Relaxed surfaces of KSCN (Pbcm)

Miller indices refer to the conventional cell with roughly a = 6.7 Å, b = 6.7 Å, c = 7.6 Å. A slab's termination, or an adsorbate's site, needn't be the most stable one. Unless it was free, the lattice is the bulk crystal's, which may come from another functional.

A (112) slab (16 C, 16 K, 16 N and 16 S atoms), relaxed in r2SCAN:
64
Lattice="9.4493 0 0 -0.0484 12.0719 0 0 0 26.1926" pbc="T T F"
S 6.945 9.633 7.727
N 7.155 3.893 8.08
S 1.022 2.514 8.406
S 3.543 8.589 8.437
C 7.163 2.861 8.641
K 9.133 5.728 8.596
K 4.513 11.769 8.635
C 2.631 2.58 8.665
C 6.893 8.404 8.79
C 1.947 8.499 8.763
N 3.795 2.619 8.86
K 4.915 5.27 8.87
K 0.072 11.235 8.912
N 0.792 8.436 8.997
S 7.167 1.439 9.455
N 6.855 7.493 9.545
N 2.4 11.962 10.63
S 2.272 5.931 10.742
C 2.371 11.067 11.401
K 4.545 2.044 11.5
K 9.075 8.083 11.529
S 5.656 10.937 11.628
C 7.284 10.99 11.601
N 8.464 11.023 11.585
K 0.267 1.677 11.666
C 2.278 4.642 11.741
N 5.618 4.798 11.738
C 6.798 4.82 11.716
S 8.427 4.861 11.684
K 4.906 7.705 11.723
N 2.271 3.717 12.473
S 2.321 9.829 12.458
S 7.08 2.243 13.735
N 7.13 8.355 13.719
K 4.495 4.367 14.47
S 0.974 7.211 14.509
C 2.603 7.252 14.476
N 3.783 7.274 14.454
C 7.122 7.43 14.452
K 9.134 10.395 14.526
N 0.937 1.049 14.608
C 2.117 1.082 14.591
S 3.745 1.135 14.565
K 0.326 3.989 14.663
K 4.856 10.027 14.692
C 7.029 1.005 14.791
S 7.129 6.141 15.45
N 7 0.11 15.562
N 2.545 4.578 16.647
S 2.234 10.633 16.737
N 8.608 3.636 17.195
K 9.329 0.837 17.281
K 4.485 6.801 17.322
N 5.606 9.453 17.332
C 7.454 3.573 17.429
C 2.508 3.668 17.402
C 6.77 9.492 17.527
K 4.888 0.303 17.557
K 0.268 6.344 17.597
C 2.237 9.211 17.551
S 5.858 3.483 17.755
S 8.378 9.558 17.787
N 2.245 8.179 18.113
S 2.456 2.439 18.466

A (100) slab (8 C, 8 K, 8 N and 8 S atoms), relaxed in r2SCAN:
32
Lattice="6.6645 0 0 0 7.513 0 0 0 27.5829" pbc="T T F"
S 2.705 1.878 7.763
S 0.627 5.635 7.763
C 1.484 1.878 8.83
C 1.848 5.635 8.83
K 4.998 0 9.267
K 4.998 3.757 9.267
N 0.575 1.878 9.592
N 2.757 5.635 9.592
N 3.885 1.878 11.234
N 6.112 5.635 11.234
K 1.666 0 11.68
K 1.666 3.757 11.68
C 4.761 1.878 12.027
C 5.236 5.635 12.027
S 5.966 1.878 13.119
S 4.03 5.635 13.119
S 2.634 1.878 14.464
S 0.698 5.635 14.464
C 1.429 1.878 15.556
C 1.904 5.635 15.556
K 4.998 0 15.903
K 4.998 3.757 15.903
N 0.553 1.878 16.349
N 2.779 5.635 16.349
N 3.908 1.878 17.991
N 6.089 5.635 17.991
K 1.666 0 18.315
K 1.666 3.757 18.315
C 4.817 1.878 18.753
C 5.18 5.635 18.753
S 6.037 1.878 19.82
S 3.959 5.635 19.82

A (012) slab (16 C, 16 K, 16 N and 16 S atoms), relaxed in r2SCAN:
64
Lattice="6.6987 0 0 0 15.3006 0 0 0 28.1159" pbc="T T F"
S 4.24 12.111 7.766
N 5.938 4.725 8.126
C 5.134 3.886 8.307
K 5.555 7.401 8.472
C 5.187 11.033 8.538
K 5.403 15.094 8.451
S 4.004 2.732 8.576
N 5.861 10.236 9.09
S 2.709 8.866 9.3
N 0.644 1.463 9.7
C 1.516 0.71 9.941
K 1.349 4.225 9.901
K 1.47 11.779 9.941
C 1.604 7.938 10.054
S 2.693 14.934 10.29
N 0.791 7.269 10.59
N 5.986 13.819 10.947
S 4.033 6.11 11.156
C 5.178 13.108 11.432
K 5.255 1.516 11.61
C 5.145 5.066 11.73
K 5.375 9.124 11.679
S 4.067 12.128 12.109
N 5.949 4.312 12.152
N 0.768 10.992 12.702
S 2.641 3.194 12.796
C 1.578 10.242 13.124
K 1.309 6.189 13.227
K 1.295 13.848 13.157
C 1.522 2.139 13.332
N 0.708 1.377 13.722
S 2.691 9.203 13.7
S 4.008 0.292 14.416
N 5.991 8.118 14.394
C 5.177 7.356 14.784
K 5.39 3.306 14.888
K 5.403 10.948 14.959
C 5.121 14.553 14.992
S 4.058 6.301 15.319
N 5.93 13.804 15.414
N 0.75 5.183 15.964
S 2.632 12.667 16.007
K 1.324 0.371 16.437
C 1.554 4.429 16.386
K 1.443 7.978 16.506
C 1.52 11.688 16.684
S 2.666 3.385 16.96
N 0.712 10.976 17.169
N 5.908 2.226 17.526
S 4.005 9.861 17.826
C 5.095 1.556 18.061
K 5.35 5.269 18.215
C 5.183 8.785 18.175
K 5.229 13.016 18.175
N 6.055 8.032 18.416
S 3.99 0.629 18.816
N 0.838 14.559 19.026
S 2.694 6.763 19.54
K 1.143 2.093 19.644
C 1.512 13.763 19.578
K 1.296 9.701 19.665
C 1.565 5.609 19.809
N 0.761 4.769 19.99
S 2.459 12.684 20.35

A (102) slab (16 C, 16 K, 16 N and 16 S atoms), relaxed in r2SCAN:
64
Lattice="6.6645 0 0 0 15.3602 0 0 0 27.9936" pbc="T T F"
S 0.815 0.135 7.608
S 2.517 7.815 7.608
K 1.709 4.623 8.27
K 1.623 12.303 8.27
C 1.847 1.154 8.352
C 1.485 8.834 8.352
N 2.578 1.914 8.882
N 0.754 9.595 8.882
N 6.206 3.41 9.585
N 3.79 11.09 9.585
K 5.043 0.803 9.933
C 5.312 4.11 9.899
K 4.954 8.484 9.933
C 4.684 11.79 9.899
S 4.091 5.095 10.346
S 5.906 12.775 10.346
S 0.739 6.274 11.033
S 2.594 13.954 11.033
K 1.706 2.945 11.448
K 1.626 10.625 11.448
C 1.929 7.25 11.569
C 1.404 14.93 11.569
N 0.544 0.273 11.968
N 2.789 7.953 11.968
N 3.905 1.549 12.733
N 6.092 9.229 12.733
C 4.76 2.261 13.125
C 5.236 9.941 13.125
K 5.002 6.554 13.313
K 4.994 14.234 13.313
S 5.945 3.24 13.666
S 4.052 10.92 13.666
S 2.613 4.44 14.327
S 0.72 12.121 14.327
K 1.67 1.127 14.68
K 1.662 8.807 14.68
C 1.428 5.419 14.868
C 1.904 13.099 14.868
N 0.572 6.131 15.261
N 2.76 13.812 15.261
N 3.876 7.407 16.026
N 6.121 15.087 16.026
C 5.261 0.43 16.425
C 4.736 8.111 16.425
K 5.039 4.735 16.546
K 4.958 12.415 16.546
S 4.071 1.406 16.961
S 5.926 9.086 16.961
S 0.758 2.585 17.648
S 2.574 10.265 17.648
C 1.98 3.57 18.094
K 1.711 6.877 18.061
C 1.352 11.25 18.094
K 1.622 14.557 18.061
N 2.874 4.27 18.408
N 0.458 11.95 18.408
N 5.911 5.766 19.111
N 4.086 13.446 19.111
C 5.179 6.526 19.642
C 4.818 14.206 19.642
K 5.042 3.057 19.724
K 4.955 10.737 19.724
S 4.147 7.546 20.386
S 5.85 15.226 20.386
